Relaxed structures from a DFT study of interstitial O near the interface of amorphous HfO2 on amorphous InGaZnO4

They can include metastable forms and reference structures, such as a clean host or a free molecule. Learned potentials proposed many of the starting structures, and made any amorphous part.

A periodic cell (Ga20Hf40In20O161Zn20, charge -1, net moment 1 μB), relaxed in r2SCAN:
261
Lattice="11 0 0 0 11 0 0 0 26.3517" pbc="T T T"
O 7.973 1.051 0.05
O 6.135 8.384 0.078
In 1.797 9.311 0.229
O 5.274 0.06 0.465
O 4.43 5.713 0.454
Ga 0.893 4.344 0.71
O 3.504 8.259 0.696
O 10.399 5.577 0.826
In 9.637 2.113 0.945
Zn 5.33 2.005 1.016
O 0.276 7.946 1.12
O 7.701 9.763 1.516
Zn 7.066 7.499 1.578
O 7.249 5.412 1.709
In 4.917 9.55 1.827
O 0.818 10.274 1.845
In 1.946 1.025 1.915
In 9.766 9.555 1.878
O 0.805 2.828 1.968
O 1.898 5.375 1.954
Zn 7.364 0.576 2.077
O 3.724 2.123 2.161
Ga 9.069 5.49 2.212
In 3.729 6.574 2.275
O 8.864 7.442 2.299
O 6.726 2.38 2.372
Ga 0.736 6.774 2.48
O 9.295 3.636 2.637
O 9.36 0.785 2.654
Zn 3.001 3.754 2.816
O 5.468 7.734 2.772
O 3.278 10.436 2.826
Zn 6.335 4.161 2.961
O 2.055 7.825 3.15
O 4.599 4.772 3.411
O 5.921 10.832 3.366
O 10.532 5.905 3.608
Ga 1.691 9.619 3.583
Zn 4.319 0.932 3.699
In 0.163 3.819 3.81
Zn 8.271 2.423 3.924
O 10.431 9.252 3.933
O 1.302 0.602 4.093
O 2.067 3.994 4.507
In 9.222 7.559 4.525
In 10.282 0.318 4.641
O 7.774 5.933 4.575
In 5.919 7.156 4.75
O 3.808 6.737 4.784
Ga 6.919 10.348 4.804
O 7.403 8.63 4.948
O 6.84 3.265 5.032
O 10.181 2.579 5.15
O 8.247 0.635 5.22
O 3.84 1.761 5.352
O 2.178 9.413 5.423
In 3.774 4.712 5.467
Ga 7.337 4.772 5.96
Ga 3.069 7.902 5.96
In 2.126 0.629 6.099
Zn 5.536 2.097 6.073
O 6.011 0.044 6.245
O 5.721 5.612 6.319
O 9.969 7.452 6.481
O 0.089 10.726 6.524
O 4.809 8.396 6.61
Zn 0.518 8.703 6.759
Ga 10.688 2.92 6.915
Ga 7.849 0.866 7.102
O 1.902 7.175 7.13
O 0.12 4.673 7.214
O 1.239 2.069 7.42
Ga 4.922 10.07 7.376
O 3.414 4.331 7.46
O 8.353 4.806 7.495
Ga 9.831 5.965 7.515
O 6.579 2.133 7.706
Zn 5.58 6.969 7.738
O 3.243 10.745 7.718
O 9.315 2.021 7.821
Zn 1.814 5.406 7.899
O 8.579 10.416 7.952
In 10.503 0.152 8.536
O 0.793 9.224 8.693
O 7.078 7.32 8.881
O 5.836 10.343 8.898
Zn 2.158 2.218 9.097
In 7.849 3.228 9.06
Ga 4.263 4.41 9.159
O 4.545 6.28 9.189
O 10.367 6.429 9.253
In 7.622 9.229 9.326
Zn 5.379 1.226 9.395
Ga 2.538 10.113 9.361
O 3.993 2.64 9.605
O 1.323 0.469 9.669
O 2.402 5.232 9.933
Ga 0.032 8.095 9.901
O 6.134 4.286 10.02
O 3.691 8.773 9.972
O 6.996 1.741 10.38
Ga 3.189 7.001 10.406
O 9.804 0.769 10.457
O 9.43 8.797 10.457
O 3.871 0.264 10.594
O 9.164 3.798 10.578
In 6.35 6.299 10.568
Ga 9.697 5.539 10.725
O 1.571 2.588 10.996
O 1.46 7.658 10.991
Ga 4.84 9.801 11.16
O 6.72 9.611 11.262
Zn 0.565 0.821 11.389
Ga 1.703 4.355 11.49
O 8.233 6.327 11.518
In 8.063 0.422 11.607
O 4.597 6.734 11.759
In 3.579 1.919 11.912
Zn 6.448 3.044 11.877
O 0.075 5.149 11.902
O 3.38 4.055 12.261
In 8.73 8.278 12.426
O 0.895 10.067 12.399
In 9.667 3.231 12.616
O 5.454 1.536 12.809
Ga 1.232 8.304 12.809
O 4.258 9.521 12.898
O 10.787 1.542 12.985
O 7.945 2.088 12.959
Ga 4.373 5.373 12.987
O 8.793 10.204 13.085
O 6.086 4.548 13.198
O 10.55 7.54 13.268
O 2.147 6.73 13.44
O 2.507 1.202 13.549
O 7.158 7.636 13.586
Zn 7.577 5.812 13.714
Zn 10.517 10.613 13.676
O 0.978 3.896 13.811
Zn 5.581 8.513 13.76
O 9.257 4.814 13.915
Hf 0.275 5.777 14.125
Zn 3.052 10.419 14.137
Hf 6.593 1.426 14.573
Hf 1.111 2.118 14.623
O 4.3 5.69 14.802
O 1.782 8.883 14.763
Hf 3.015 7.295 15.321
O 0.184 0.228 15.445
O 8.083 0.339 15.412
O 4.906 2.441 15.393
O 10.167 2.682 15.529
O 7.389 3.064 15.476
Hf 5.678 4.327 15.535
O 4.737 8.379 15.506
O 7.211 5.595 15.848
O 1.632 5.852 15.793
O 5.573 10.979 15.766
O 10.171 6.006 15.891
Hf 8.982 4.364 16.075
O 2.854 10.857 16.094
O 2.249 2.578 16.213
Hf 9.492 1.035 16.452
Hf 1.171 9.788 16.741
Hf 4.219 1.164 16.787
O 7.503 8.012 16.904
Hf 5.924 9.274 16.982
O 2.352 7.966 17.204
O 10.704 8.243 17.155
Hf 0.544 6.419 17.404
O 10.904 4.204 17.538
O 5.325 4.516 17.455
O 10.185 10.598 17.746
Hf 1.736 3.357 17.929
O 8.292 4.64 17.955
Hf 6.736 6.219 18.045
O 5.828 1.633 18.092
O 5.15 7.677 18.076
Hf 8.944 8.764 18.148
O 9.161 1.95 18.255
O 7.416 10.179 18.334
O 4.693 10.278 18.399
O 3.418 2.295 18.507
O 1.953 10.32 18.485
O 2.113 5.287 18.584
O 0.839 1.911 18.944
Hf 3.461 8.604 19.031
Hf 5.278 3.356 19.204
Hf 9.758 3.738 19.201
O 8.139 7.207 19.221
O 10.565 6.127 19.278
Hf 9.908 0.482 19.639
Hf 6.327 0.409 19.734
O 5.853 5.409 19.729
O 1.635 7.836 19.758
Hf 2.574 0.802 19.865
O 9.989 9.177 19.927
O 6.863 2.577 20.238
Hf 1.36 5.851 20.395
O 4.597 1.292 20.5
O 8.634 4.755 20.49
O 0.45 4.067 20.635
O 8.2 0.13 20.707
O 4.245 7.675 20.687
O 3.022 9.955 20.67
O 0.578 0.216 20.81
O 9.697 2.25 20.757
O 4.18 3.885 20.813
Hf 9.243 6.613 20.898
Hf 0.754 9.146 21.111
O 6.042 9.976 21.442
O 2.305 2.068 21.47
Hf 4.709 5.786 21.558
Hf 7.611 3.605 21.815
O 0.122 7.045 21.753
Hf 0.391 2.335 21.882
O 7.977 7.831 21.858
O 2.556 5.95 21.989
O 6.53 5.249 22.288
Hf 4.237 9.236 22.28
Hf 7.953 9.8 22.316
Hf 4.182 2.379 22.355
O 2.11 8.695 22.625
O 10.131 9.547 22.575
O 8.937 5.547 22.834
O 4.055 0.237 22.874
O 6.227 2.474 22.923
O 5.136 7.411 23.099
O 4.189 4.324 23.228
O 8.815 2.871 23.283
O 0.614 0.87 23.468
O 0.467 3.463 23.531
Hf 1.575 6.967 23.466
Hf 7.269 6.753 23.57
O 8.562 0.142 23.951
O 7.302 8.814 24.061
O 3.326 2.15 24.335
Hf 9.719 4.442 24.387
Hf 10.428 10.443 24.378
O 4.011 9.272 24.537
O 6.173 0.338 24.575
Hf 7.391 2.001 24.591
O 0.116 6.044 24.582
O 2.98 6.355 24.721
Hf 4.179 0.254 24.888
O 5.932 5.852 24.897
O 0.657 8.644 24.893
Hf 1.246 2.065 25.007
Hf 4.033 4.343 25.188
O 8.536 6.403 25.219
Hf 4.615 7.414 25.35
O 8.232 3.659 25.588
O 5.601 3.079 25.77
Hf 7.308 10.026 25.772
O 10.866 0.779 25.944
O 10.759 3.306 25.924
Hf 10.199 7.302 25.862
O 9.341 9.267 25.883
O 2.274 3.715 25.999
O 2.438 0.388 26.116
Zn 6.817 4.807 26.287

A periodic cell (Ga20Hf40In20O161Zn20, charge +1, net moment 1 μB), relaxed in HSE06:
261
Lattice="11 0 0 0 11 0 0 0 26.3517" pbc="T T T"
O 7.834 1.046 0.065
O 6.017 8.404 0.118
In 1.703 9.312 0.236
O 4.341 5.72 0.437
O 5.165 0.079 0.463
Ga 0.846 4.341 0.729
O 3.407 8.273 0.673
In 9.482 2.168 0.878
O 10.358 5.598 0.879
Zn 5.217 2.014 1.006
O 0.194 7.965 1.124
O 7.635 9.768 1.528
Zn 6.972 7.505 1.593
O 7.171 5.429 1.698
In 4.827 9.554 1.803
O 0.738 10.292 1.847
In 1.87 1.037 1.897
In 9.693 9.559 1.857
O 0.792 2.861 2.005
O 1.827 5.381 1.981
Zn 7.257 0.584 2.059
O 3.639 2.136 2.191
Ga 8.985 5.511 2.237
In 3.624 6.597 2.21
O 8.786 7.452 2.291
O 6.613 2.413 2.353
Ga 0.645 6.777 2.47
O 9.255 0.875 2.63
O 9.236 3.667 2.635
O 5.344 7.743 2.772
O 3.206 10.434 2.808
Zn 2.918 3.763 2.874
Zn 6.182 4.199 2.891
O 1.979 7.824 3.133
O 4.489 4.862 3.439
O 5.85 10.837 3.383
O 10.46 5.932 3.633
Ga 1.641 9.616 3.561
Zn 4.232 0.923 3.69
Zn 8.156 2.437 3.812
In 0.106 3.859 3.787
O 10.303 9.3 3.914
O 1.251 0.591 4.082
O 7.692 5.984 4.503
In 9.126 7.607 4.498
In 10.22 0.382 4.561
O 1.994 4 4.582
In 5.811 7.168 4.712
Ga 6.867 10.368 4.806
O 3.702 6.81 4.925
O 6.8 3.256 5.013
O 7.296 8.637 4.972
O 8.203 0.658 5.197
O 10.245 2.61 5.173
O 3.771 1.691 5.389
O 2.08 9.412 5.43
In 3.662 4.803 5.506
Ga 7.295 4.8 5.851
Zn 5.47 2.143 6.042
In 2.052 0.612 6.069
Ga 3.026 7.988 6.104
O 6.024 0.083 6.294
O 5.671 5.591 6.255
O 9.945 7.508 6.442
O 0.001 10.756 6.459
O 4.78 8.46 6.677
Zn 0.429 8.794 6.687
Ga 10.686 3.016 6.912
Ga 7.795 0.966 7.043
O 0.127 4.733 7.347
O 8.39 4.85 7.335
O 1.857 7.385 7.368
Ga 4.919 10.132 7.4
O 3.35 4.432 7.522
Ga 9.816 6.05 7.503
O 1.047 1.901 7.612
O 9.241 2.147 7.744
O 6.523 2.217 7.685
Zn 5.617 6.95 7.654
O 3.205 10.732 7.68
Zn 1.802 5.546 8.016
O 8.534 10.584 8.013
In 10.463 0.377 8.402
O 7.266 7.206 8.602
O 0.685 9.526 8.758
In 7.855 3.448 8.889
O 5.854 10.368 8.951
In 7.759 9.089 9.118
Zn 2.119 2.23 9.152
Ga 4.265 4.503 9.204
O 4.561 6.407 9.153
O 10.316 6.596 9.249
Ga 2.442 9.996 9.219
Zn 5.558 1.406 9.393
O 4.005 2.66 9.557
O 6.168 4.474 9.94
Ga 0.01 8.236 9.902
O 3.709 8.883 9.94
O 2.466 5.328 10.036
O 2.234 0.446 10.268
O 7.205 1.968 10.278
O 10.146 0.885 10.366
Ga 3.232 7.083 10.41
In 6.383 6.58 10.493
O 9.439 8.974 10.49
O 9.082 3.924 10.561
Ga 9.694 5.648 10.726
Ga 5.167 9.799 10.713
O 1.476 7.834 10.942
O 6.684 8.742 10.915
O 1.458 2.699 10.967
O 5.08 0.564 11.216
In 8.373 0.679 11.324
Zn 0.704 0.649 11.498
O 8.242 6.402 11.533
In 3.475 1.786 11.597
Ga 1.795 4.38 11.586
Zn 6.831 3.376 11.663
O 4.563 6.715 11.726
O 0.075 5.19 11.851
O 3.58 3.909 12.141
In 8.7 8.448 12.405
In 9.925 3.253 12.45
O 4.773 9.334 12.647
O 0.557 10.012 12.596
Ga 1.143 8.315 12.778
O 8.059 2.179 12.857
Ga 4.487 5.308 12.855
O 3.517 9.452 12.925
O 8.167 10.489 12.938
O 6.214 4.548 13.094
O 10.958 1.63 13.179
O 10.492 7.516 13.228
O 2.864 1.095 13.48
O 2.074 6.874 13.522
O 1.315 4.054 13.556
Zn 7.79 5.813 13.618
O 7.428 7.657 13.754
O 9.441 4.649 13.94
Zn 10.653 10.762 14.042
Hf 0.273 5.789 14.102
Zn 6.143 8.904 14.148
Hf 1.548 2.284 14.418
Hf 7.654 0.952 14.587
Zn 3.06 10.493 14.634
O 4.287 5.585 14.683
O 1.835 8.954 15.035
O 5.851 2.214 15.081
O 9.296 0.036 15.333
Hf 5.69 4.242 15.293
Hf 3.008 7.216 15.367
O 4.692 8.339 15.369
O 6.573 10.437 15.351
O 7.31 5.253 15.615
O 0.929 0.371 15.658
O 8.602 2.411 15.744
O 1.642 5.7 15.833
O 10.205 6.063 15.847
O 2.938 2.785 15.859
O 0.254 2.892 15.876
Hf 9.128 4.366 16.154
O 4.084 10.833 16.241
Hf 4.571 1.666 16.635
Hf 10.201 1.307 16.663
Hf 5.664 9.285 16.907
Hf 1.068 9.634 16.878
O 7.337 8.132 17.042
O 5.261 4.003 17.186
O 10.621 8.209 17.228
O 2.254 7.815 17.256
Hf 0.521 6.394 17.449
Hf 1.74 3.42 17.461
O 10.788 4.343 17.633
O 10.372 10.608 17.845
O 8.23 4.75 17.915
O 4.943 7.507 17.883
O 5.836 1.46 18.115
Hf 6.711 6.273 18.132
Hf 8.899 8.815 18.206
O 9.285 2.013 18.334
O 3.407 2.393 18.349
O 2.26 10.271 18.288
O 0.97 1.886 18.412
O 2.001 5.193 18.574
O 7.843 10.47 18.631
O 5.046 9.917 18.765
Hf 3.438 8.513 19.071
Hf 5.196 3.289 19.214
Hf 9.721 3.831 19.307
O 10.488 6.131 19.34
O 8.018 7.247 19.271
O 5.708 5.337 19.562
Hf 9.547 0.459 19.682
Hf 2.488 0.854 19.668
O 1.555 7.819 19.767
Hf 6.223 0.271 19.876
O 9.88 9.024 20.01
O 6.786 2.566 20.235
O 4.486 1.313 20.41
Hf 1.28 5.804 20.401
O 8.508 4.81 20.511
O 0.435 0.237 20.584
O 2.872 9.977 20.642
O 0.35 4.028 20.673
O 4.168 7.624 20.713
O 9.602 2.253 20.793
O 4.121 3.875 20.82
O 8.035 0.205 21.008
Hf 9.183 6.676 20.95
Hf 0.688 9.18 21.102
O 2.197 2.039 21.344
O 5.932 9.93 21.543
Hf 4.574 5.75 21.627
Hf 7.502 3.584 21.81
O 0.066 7.018 21.787
Hf 0.311 2.253 21.878
O 7.879 7.827 21.916
O 2.457 5.934 22.004
O 6.428 5.251 22.245
Hf 4.056 2.357 22.329
Hf 4.095 9.241 22.288
Hf 7.846 9.78 22.448
O 2.004 8.695 22.625
O 10.051 9.569 22.591
O 3.955 0.244 22.854
O 6.091 2.467 22.909
O 8.85 5.55 22.855
O 5.021 7.397 23.124
O 4.076 4.314 23.225
O 8.643 2.881 23.331
O 0.554 0.829 23.45
O 0.339 3.404 23.526
Hf 1.467 6.969 23.478
Hf 7.182 6.717 23.577
O 8.47 0.079 24.053
O 7.206 8.742 24.148
O 3.209 2.131 24.302
Hf 9.632 4.416 24.396
Hf 10.361 10.423 24.405
O 3.907 9.279 24.517
O 6.078 0.304 24.561
Hf 7.225 2.008 24.618
O 0.026 6.026 24.598
O 2.897 6.355 24.719
Hf 4.08 0.253 24.874
O 5.838 5.827 24.891
O 0.571 8.625 24.909
Hf 1.155 2.073 24.998
Hf 3.953 4.362 25.188
O 8.453 6.327 25.253
Hf 4.532 7.426 25.329
O 5.519 3.062 25.735
O 8.198 3.592 25.677
Hf 7.236 10.024 25.795
O 10.755 0.813 25.925
O 10.708 3.336 25.945
Hf 10.111 7.273 25.887
O 9.271 9.241 25.913
O 2.212 3.7 26.002
O 2.339 0.383 26.113
Zn 6.813 4.841 26.256

A periodic cell (Ga20Hf40In20O161Zn20, charge +1, net moment 1 μB), relaxed in HSE06:
261
Lattice="11 0 0 0 11 0 0 0 26.3517" pbc="T T T"
O 7.842 1.047 0.073
O 6.016 8.403 0.124
In 1.701 9.309 0.241
O 4.334 5.719 0.445
O 5.166 0.077 0.47
Ga 0.838 4.338 0.73
O 3.404 8.271 0.679
In 9.494 2.159 0.891
O 10.35 5.592 0.873
Zn 5.213 2.013 1.013
O 0.19 7.957 1.126
O 7.632 9.768 1.533
Zn 6.961 7.495 1.597
O 7.163 5.423 1.699
In 4.82 9.553 1.811
O 0.728 10.287 1.848
In 1.86 1.032 1.897
In 9.685 9.549 1.858
O 0.768 2.849 1.998
O 1.818 5.373 1.986
Zn 7.252 0.583 2.065
O 3.627 2.133 2.188
Ga 8.979 5.505 2.229
In 3.616 6.592 2.221
O 8.777 7.445 2.288
O 6.601 2.407 2.368
Ga 0.637 6.771 2.475
O 9.245 0.872 2.641
O 9.225 3.663 2.632
O 5.336 7.739 2.778
O 3.194 10.432 2.813
Zn 2.91 3.757 2.875
Zn 6.181 4.198 2.902
O 1.971 7.821 3.132
O 4.482 4.849 3.44
O 5.838 10.832 3.384
O 10.448 5.925 3.63
Ga 1.626 9.611 3.559
Zn 4.226 0.924 3.688
Zn 8.149 2.437 3.824
In 0.092 3.851 3.786
O 10.293 9.29 3.915
O 1.23 0.592 4.079
O 7.672 5.979 4.506
In 9.107 7.597 4.495
In 10.199 0.372 4.563
O 1.978 3.99 4.579
In 5.793 7.168 4.723
Ga 6.849 10.362 4.811
O 3.681 6.791 4.912
O 6.789 3.253 5.025
O 7.283 8.633 4.972
O 8.184 0.649 5.208
O 10.218 2.609 5.171
O 3.755 1.704 5.379
O 2.051 9.402 5.425
In 3.652 4.786 5.503
Ga 7.278 4.801 5.861
Zn 5.453 2.138 6.046
In 2.029 0.623 6.054
Ga 2.997 7.972 6.086
O 5.997 0.075 6.295
O 5.653 5.592 6.263
O 9.924 7.497 6.436
O 10.973 10.754 6.458
O 4.757 8.446 6.653
Zn 0.4 8.789 6.676
Ga 10.661 3.011 6.911
Ga 7.769 0.953 7.051
O 0.102 4.727 7.352
O 8.365 4.856 7.351
O 1.832 7.369 7.351
Ga 4.881 10.116 7.387
O 3.331 4.405 7.514
Ga 9.798 6.049 7.51
O 1.024 1.897 7.604
O 3.172 10.74 7.647
O 9.218 2.141 7.746
O 6.503 2.208 7.691
Zn 5.593 6.954 7.664
Zn 1.787 5.529 8
O 8.493 10.581 8.046
In 10.428 0.372 8.402
O 7.226 7.226 8.636
O 0.626 9.511 8.743
In 7.837 3.438 8.895
O 5.805 10.351 8.946
Zn 2.115 2.205 9.132
O 4.549 6.36 9.149
Ga 4.259 4.474 9.193
In 7.685 9.111 9.175
Ga 2.39 9.975 9.164
O 10.284 6.601 9.258
Zn 5.553 1.377 9.394
O 3.998 2.638 9.541
O 3.673 8.821 9.764
O 6.163 4.458 9.95
Ga 10.969 8.24 9.916
O 2.429 5.318 10.017
O 2.225 0.412 10.242
O 7.195 1.948 10.285
O 10.131 0.88 10.372
Ga 3.201 7.063 10.372
In 6.355 6.571 10.512
O 9.392 8.979 10.515
O 9.061 3.92 10.571
Ga 9.675 5.643 10.731
Ga 5.049 9.768 10.693
O 1.458 7.849 10.936
O 1.461 2.678 10.954
O 6.563 8.742 10.972
O 5.062 0.534 11.207
In 8.361 0.662 11.338
Zn 0.705 0.658 11.487
O 8.23 6.411 11.543
In 3.472 1.774 11.578
Ga 1.783 4.366 11.568
Zn 6.818 3.363 11.662
O 4.522 6.714 11.717
O 0.065 5.181 11.848
O 3.58 3.901 12.106
O 3.865 9.361 12.302
In 8.723 8.445 12.445
In 9.905 3.248 12.453
O 0.561 10.02 12.588
Ga 4.47 5.298 12.842
Ga 1.169 8.332 12.778
O 8.051 2.17 12.865
O 8.165 10.479 12.96
O 6.203 4.546 13.084
O 10.965 1.646 13.181
O 10.515 7.529 13.241
O 4.495 9.762 13.363
O 2.838 1.096 13.454
O 1.343 4.071 13.547
O 2.088 6.888 13.521
Zn 7.783 5.796 13.61
O 7.434 7.645 13.765
O 9.453 4.652 13.941
Zn 10.681 10.783 14.042
Hf 0.29 5.793 14.098
Zn 6.189 8.907 14.188
Hf 1.56 2.304 14.412
Hf 7.668 0.949 14.604
Zn 3.117 10.554 14.64
O 4.282 5.567 14.672
O 1.952 8.996 14.993
O 5.86 2.209 15.092
O 9.321 0.039 15.333
Hf 5.69 4.237 15.296
Hf 3.042 7.217 15.362
O 4.774 8.259 15.448
O 6.609 10.436 15.402
O 7.321 5.233 15.594
O 0.95 0.375 15.656
O 8.62 2.411 15.748
O 1.659 5.712 15.826
O 10.221 6.063 15.846
O 2.955 2.777 15.86
O 0.272 2.897 15.876
Hf 9.137 4.369 16.151
O 4.118 10.827 16.288
Hf 10.221 1.308 16.667
Hf 4.591 1.666 16.659
Hf 5.701 9.288 16.947
Hf 1.11 9.643 16.862
O 7.368 8.117 17.057
O 5.271 4.008 17.194
O 2.28 7.825 17.24
O 10.655 8.221 17.207
Hf 0.539 6.399 17.445
Hf 1.755 3.421 17.462
O 10.803 4.345 17.635
O 10.397 10.61 17.841
O 8.241 4.758 17.912
O 4.979 7.517 17.955
O 5.86 1.472 18.135
Hf 6.73 6.284 18.164
Hf 8.931 8.817 18.203
O 9.296 2.009 18.335
O 2.266 10.274 18.297
O 0.983 1.889 18.412
O 3.421 2.396 18.358
O 2.016 5.198 18.572
O 7.853 10.46 18.626
O 5.056 9.93 18.795
Hf 3.457 8.519 19.088
Hf 5.21 3.297 19.228
Hf 9.731 3.826 19.304
O 10.501 6.144 19.337
O 8.041 7.26 19.292
O 5.723 5.336 19.586
Hf 9.568 0.451 19.684
Hf 2.501 0.858 19.679
O 1.571 7.822 19.767
Hf 6.238 0.279 19.891
O 9.905 9.055 20.004
O 6.798 2.574 20.254
O 4.499 1.318 20.423
Hf 1.289 5.807 20.398
O 8.517 4.807 20.506
O 0.456 0.244 20.589
O 0.356 4.034 20.672
O 4.174 7.632 20.736
O 2.881 9.982 20.653
O 9.62 2.249 20.79
O 4.125 3.878 20.828
O 8.052 0.2 21.007
Hf 9.194 6.664 20.96
Hf 0.706 9.187 21.105
O 2.208 2.046 21.351
Hf 4.578 5.752 21.638
O 5.945 9.936 21.56
Hf 7.514 3.596 21.825
O 0.074 7.021 21.787
Hf 0.321 2.257 21.882
O 7.901 7.825 21.93
O 2.46 5.934 22.006
Hf 4.066 2.361 22.339
O 6.432 5.257 22.257
Hf 4.106 9.243 22.303
Hf 7.857 9.779 22.453
O 2.014 8.696 22.633
O 10.064 9.573 22.593
O 3.961 0.248 22.864
O 6.102 2.475 22.921
O 8.85 5.532 22.852
O 5.029 7.399 23.137
O 4.081 4.317 23.233
O 8.66 2.872 23.332
O 0.56 0.831 23.454
O 0.351 3.407 23.529
Hf 1.472 6.969 23.479
Hf 7.184 6.72 23.587
O 8.476 0.082 24.057
O 7.211 8.746 24.154
O 3.216 2.136 24.312
Hf 9.636 4.413 24.4
Hf 10.367 10.424 24.409
O 3.913 9.281 24.525
O 6.082 0.308 24.571
Hf 7.24 2.004 24.62
O 0.028 6.026 24.596
O 2.898 6.354 24.722
Hf 4.084 0.255 24.884
O 5.84 5.829 24.902
O 0.573 8.625 24.912
Hf 1.159 2.072 25.002
Hf 3.951 4.361 25.196
O 8.457 6.331 25.247
Hf 4.532 7.425 25.338
O 5.518 3.066 25.748
O 8.195 3.596 25.671
Hf 7.235 10.024 25.803
O 10.762 0.81 25.931
O 10.705 3.33 25.943
Hf 10.112 7.273 25.885
O 9.273 9.242 25.918
O 2.209 3.7 26.008
O 2.34 0.38 26.117
Zn 6.798 4.822 26.263
